Relaxed structures: P4mm PbTiO3(100) on P-4m2 AlInP2(100) [zincblende (110)]

3 cells of PbTiO3(100) on 2 of AlInP2(100), with [001] along [010]; the film is strained by −2.6% and −3.2% in the plane and +2.5% along its normal. The learned potential PET-MAD placed the film on the substrate, for up to three pairs of terminations. DFT then relaxed up to 6 Å on each side of the interface, with the rest of the substrate held and the rest of the film rigid, and the same atoms of each slab alone.

The strained slab of P4mm PbTiO3(100) alone (45 O, 15 Pb and 15 Ti atoms), relaxed in r2SCAN+rVV10:
75
Lattice="3.9996 0 0 0 11.3759 0 0 0 32" pbc="T T F"
O 0.05 0.309 7.017
O 0.05 4.101 7.02
O 0.049 7.893 7.025
O 2.024 2.205 7.186
Ti 3.82 2.207 7.247
O 2.023 5.997 7.184
Ti 3.821 5.998 7.248
O 2.024 9.788 7.185
Ti 3.821 9.796 7.247
Pb 1.773 7.902 8.95
Pb 1.771 0.318 8.967
Pb 1.772 4.109 8.96
O 0.004 2.201 9.089
O 0.004 5.992 9.088
O 0.004 9.791 9.089
O 0.075 0.309 11.089
O 2.014 2.199 11.096
Ti 3.802 2.22 11.123
O 0.074 4.1 11.089
O 2.014 5.99 11.097
Ti 3.801 6.012 11.122
O 0.074 7.893 11.089
O 2.014 9.784 11.097
Ti 3.801 9.802 11.122
Pb 1.68 0.375 13.078
O 0.049 2.179 13.077
Pb 1.68 4.167 13.078
O 0.049 5.971 13.077
Pb 1.68 7.959 13.078
O 0.049 9.763 13.077
O 0.088 0.296 15.072
O 2.018 2.145 15.075
Ti 3.804 2.236 15.075
O 0.088 4.088 15.072
O 2.018 5.937 15.075
Ti 3.804 6.028 15.075
O 0.088 7.88 15.072
O 2.018 9.729 15.075
Ti 3.804 9.82 15.075
Pb 1.68 0.375 17.072
O 0.049 2.179 17.071
Pb 1.68 4.167 17.072
O 0.049 5.971 17.071
Pb 1.68 7.959 17.072
O 0.049 9.763 17.071
O 0.088 0.296 19.066
O 2.018 2.145 19.07
Ti 3.804 2.236 19.069
O 0.088 4.088 19.066
O 2.018 5.937 19.07
Ti 3.804 6.028 19.069
O 0.088 7.88 19.066
O 2.018 9.729 19.07
Ti 3.804 9.82 19.069
Pb 1.665 0.341 21.026
O 0.056 2.191 21.046
Pb 1.665 4.133 21.026
O 0.056 5.983 21.046
Pb 1.665 7.925 21.026
O 0.056 9.775 21.046
O 0.124 0.305 23.063
O 2.006 2.193 23.083
Ti 3.789 2.205 23.093
O 0.124 4.097 23.063
O 2.006 5.985 23.083
Ti 3.789 5.997 23.093
O 0.124 7.889 23.063
O 2.006 9.777 23.083
Ti 3.789 9.789 23.093
Pb 1.504 0.31 24.986
O 0.075 2.199 24.978
Pb 1.504 4.102 24.986
O 0.075 5.991 24.978
Pb 1.504 7.894 24.986
O 0.075 9.783 24.978

The interface (10 Al, 10 In, 45 O, 20 P, 15 Pb and 15 Ti atoms), relaxed in r2SCAN+rVV10:
115
Lattice="3.9996 0 0 0 11.3759 0 0 0 53.76" pbc="T T F"
P 1.995 3.938 7.372
P 1.995 9.625 7.372
In 3.994 5.266 7.954
In 3.994 10.954 7.954
P 0 1.528 9.509
Al 2.001 2.82 9.46
P 0 7.216 9.509
Al 2.001 8.508 9.46
P 2.001 4.105 11.502
In 0.002 5.67 11.55
P 2.001 9.793 11.502
In 0.002 11.358 11.55
P 0 1.55 13.518
Al 2 2.844 13.518
P 0 7.238 13.518
Al 2 8.532 13.518
In 0 0 15.518
P 2 4.138 15.518
In 0 5.688 15.518
P 2 9.826 15.518
P 0 1.55 17.517
Al 2 2.844 17.517
P 0 7.238 17.517
Al 2 8.532 17.517
In 0 0 19.517
P 2 4.138 19.517
In 0 5.688 19.517
P 2 9.826 19.517
P 3.998 1.613 21.484
Al 1.997 8.473 21.48
Al 1.998 2.901 21.563
P 3.996 7.17 21.566
P 1.997 9.854 23.378
In 3.996 11.36 23.389
In 3.995 5.663 23.64
P 1.994 4.096 23.665
Al 2.011 8.72 25.439
P 3.978 1.393 25.477
P 0.011 7.374 25.535
Al 1.977 2.649 25.622
O 2.024 9.794 26.859
O 1.972 3.285 27.253
Pb 3.994 11.063 27.54
Pb 3.887 4.221 28.113
Pb 3.974 7.813 28.18
O 2.039 6.425 28.459
O 2.108 0.521 30.039
O 0.096 2.475 30.043
Ti 1.925 6.195 30.241
O 2.135 4.284 30.26
Ti 1.878 2.353 30.396
O 0.056 6.229 30.439
O 2.089 8.201 30.46
O 0.072 10.066 30.548
Ti 1.874 10.059 30.571
Pb 3.761 4.414 32.241
Pb 3.833 7.986 32.235
O 2.032 2.351 32.251
Pb 3.849 0.503 32.391
O 2.109 6.191 32.385
O 2.071 10.197 32.396
O 2.152 0.554 34.349
O 2.152 4.346 34.349
O 2.152 8.138 34.349
Ti 1.869 2.406 34.352
O 0.082 2.497 34.353
Ti 1.869 6.198 34.352
O 0.082 6.289 34.353
Ti 1.869 9.99 34.352
O 0.082 10.081 34.353
Pb 3.744 0.475 36.35
O 2.113 2.463 36.349
Pb 3.744 4.267 36.35
O 2.113 6.255 36.349
Pb 3.744 8.059 36.35
O 2.113 10.047 36.349
O 2.152 0.554 38.344
Ti 1.869 2.406 38.346
O 0.082 2.497 38.347
O 2.152 4.346 38.344
Ti 1.869 6.198 38.346
O 0.082 6.289 38.347
O 2.152 8.138 38.344
Ti 1.869 9.99 38.346
O 0.082 10.081 38.347
Pb 3.744 0.475 40.344
O 2.113 2.463 40.343
Pb 3.744 4.267 40.344
O 2.113 6.255 40.343
Pb 3.744 8.059 40.344
O 2.113 10.047 40.343
O 2.143 0.545 42.321
O 0.082 2.449 42.32
Ti 1.866 2.423 42.297
O 2.143 4.337 42.321
O 0.082 6.241 42.32
Ti 1.866 6.215 42.297
O 2.143 8.129 42.321
O 0.082 10.033 42.32
Ti 1.866 10.007 42.297
O 2.073 2.443 44.323
O 2.073 6.235 44.323
O 2.073 10.027 44.323
Pb 3.819 0.527 44.444
Pb 3.819 4.319 44.444
Pb 3.819 8.111 44.444
O 0.083 2.44 46.239
Ti 1.878 2.43 46.167
O 0.083 6.232 46.239
Ti 1.878 6.222 46.167
O 0.083 10.024 46.239
Ti 1.878 10.014 46.167
O 2.105 0.544 46.403
O 2.105 4.336 46.403
O 2.105 8.128 46.403

The strained slab of P4mm PbTiO3(100) alone (45 O, 15 Pb and 15 Ti atoms), relaxed in r2SCAN+rVV10:
75
Lattice="3.9996 0 0 0 11.3759 0 0 0 32" pbc="T T F"
Pb 3.56 0.52 7.013
O 2.122 2.43 7.02
Pb 3.561 4.312 7.013
O 2.122 6.222 7.02
Pb 3.56 8.106 7.013
O 2.122 10.015 7.02
O 2.178 0.535 8.936
O 0.058 2.44 8.916
Ti 1.85 2.426 8.908
O 2.178 4.327 8.937
O 0.058 6.231 8.916
Ti 1.85 6.218 8.907
O 2.178 8.119 8.937
O 0.058 10.024 8.916
Ti 1.85 10.01 8.909
Pb 3.729 0.5 10.974
O 2.107 2.441 10.955
Pb 3.729 4.292 10.974
O 2.107 6.233 10.956
Pb 3.729 8.083 10.974
O 2.107 10.025 10.955
O 2.144 0.544 12.93
Ti 1.861 2.396 12.933
O 0.074 2.487 12.934
O 2.144 4.336 12.93
Ti 1.861 6.188 12.933
O 0.074 6.279 12.934
O 2.144 8.128 12.93
Ti 1.861 9.98 12.933
O 0.074 10.07 12.934
Pb 3.737 0.464 14.93
O 2.105 2.452 14.929
Pb 3.737 4.256 14.93
O 2.105 6.244 14.929
Pb 3.737 8.048 14.93
O 2.105 10.036 14.929
O 2.144 0.544 16.924
Ti 1.861 2.396 16.927
O 0.074 2.487 16.928
O 2.144 4.336 16.924
Ti 1.861 6.188 16.927
O 0.074 6.279 16.928
O 2.144 8.128 16.924
Ti 1.861 9.98 16.927
O 0.074 10.07 16.928
Pb 3.737 0.464 18.924
O 2.105 2.452 18.924
Pb 3.737 4.256 18.924
O 2.105 6.244 18.924
Pb 3.737 8.048 18.924
O 2.105 10.036 18.924
O 2.135 0.534 20.902
O 0.074 2.438 20.901
Ti 1.859 2.413 20.878
O 2.135 4.326 20.902
O 0.074 6.23 20.901
Ti 1.859 6.204 20.878
O 2.135 8.118 20.902
O 0.074 10.022 20.901
Ti 1.859 9.996 20.878
O 2.065 2.432 22.904
O 2.065 6.224 22.904
O 2.065 10.016 22.904
Pb 3.812 0.517 23.024
Pb 3.812 4.309 23.024
Pb 3.812 8.101 23.024
Ti 1.871 2.419 24.747
Ti 1.871 6.211 24.747
Ti 1.871 10.003 24.747
O 0.075 2.43 24.819
O 0.075 6.222 24.819
O 0.075 10.014 24.819
O 2.097 0.534 24.984
O 2.097 4.326 24.984
O 2.097 8.118 24.984

The interface (10 Al, 10 In, 45 O, 20 P, 15 Pb and 15 Ti atoms), relaxed in r2SCAN+rVV10:
115
Lattice="3.9996 0 0 0 11.3759 0 0 0 51.84" pbc="T T F"
P 3.997 1.447 6.64
P 3.997 7.135 6.64
Al 1.998 2.474 7.314
Al 1.998 8.162 7.314
In 0.002 0.021 8.765
In 0.002 5.709 8.765
P 2 4.163 8.932
P 2 9.851 8.932
P 0.001 1.526 10.852
Al 2.001 2.829 10.909
P 0.001 7.214 10.852
Al 2.001 8.517 10.909
In 0 0 12.881
P 2 4.138 12.881
In 0 5.688 12.881
P 2 9.826 12.881
P 0 1.55 14.88
Al 2 2.844 14.88
P 0 7.238 14.88
Al 2 8.532 14.88
In 0 0 16.88
P 2 4.138 16.88
In 0 5.688 16.88
P 2 9.826 16.88
P 0 1.55 18.88
Al 2 2.844 18.88
P 0 7.238 18.88
Al 2 8.532 18.88
P 1.998 4.228 20.804
In 3.997 5.765 20.946
P 2 9.754 20.913
In 0.001 11.315 20.853
P 3.998 1.658 22.732
Al 1.999 2.92 22.754
Al 1.994 8.462 22.955
P 3.995 7.153 23.094
In 3.99 11.342 24.531
P 1.996 9.935 24.782
P 2.016 3.855 24.88
In 0.015 5.354 24.982
O 0.082 6.354 26.945
O 2.115 0.778 27.142
Ti 1.87 2.65 27.312
O 0.089 2.675 27.359
O 2.113 8.31 27.407
Ti 1.859 10.202 27.352
O 0.08 10.257 27.392
Ti 1.896 6.459 27.522
O 2.11 4.587 27.573
Pb 3.794 0.774 29.167
O 2.104 2.584 29.306
Pb 3.808 4.435 29.262
O 2.03 6.51 29.332
Pb 3.775 8.462 29.337
O 2.105 10.277 29.314
O 2.143 0.759 31.35
O 0.078 2.654 31.296
Ti 1.872 2.656 31.304
O 2.139 4.554 31.289
O 0.071 6.457 31.333
O 2.147 8.355 31.307
O 0.073 10.222 31.29
Ti 1.871 10.275 31.327
Ti 1.854 6.457 31.351
Pb 3.741 0.83 33.301
O 2.109 2.635 33.3
Pb 3.741 4.622 33.301
O 2.109 6.427 33.3
Pb 3.741 8.414 33.301
O 2.109 10.219 33.3
O 2.148 0.751 35.295
O 0.078 2.6 35.298
Ti 1.865 2.691 35.297
O 2.148 4.543 35.295
O 0.078 6.392 35.298
Ti 1.865 6.483 35.297
O 2.148 8.335 35.295
O 0.078 10.184 35.298
Ti 1.865 10.275 35.297
Pb 3.741 0.83 37.295
O 2.109 2.635 37.294
Pb 3.741 4.622 37.295
O 2.109 6.427 37.294
Pb 3.741 8.414 37.295
O 2.109 10.219 37.294
O 2.148 0.751 39.289
O 0.078 2.6 39.292
Ti 1.865 2.691 39.291
O 2.148 4.543 39.289
O 0.078 6.392 39.292
Ti 1.865 6.483 39.291
O 2.148 8.335 39.289
O 0.078 10.184 39.292
Ti 1.865 10.275 39.291
Pb 3.725 0.796 41.249
Pb 3.725 4.588 41.249
Pb 3.725 8.38 41.249
O 2.116 2.646 41.268
O 2.116 6.438 41.268
O 2.116 10.23 41.268
O 2.184 0.76 43.285
O 0.067 2.648 43.305
Ti 1.85 2.66 43.316
O 2.184 4.552 43.285
O 0.067 6.44 43.305
Ti 1.85 6.452 43.316
O 2.184 8.344 43.285
O 0.067 10.232 43.305
Ti 1.85 10.244 43.316
Pb 3.564 0.765 45.208
O 2.136 2.654 45.201
Pb 3.564 4.557 45.208
O 2.136 6.446 45.201
Pb 3.564 8.349 45.208
O 2.136 10.238 45.201
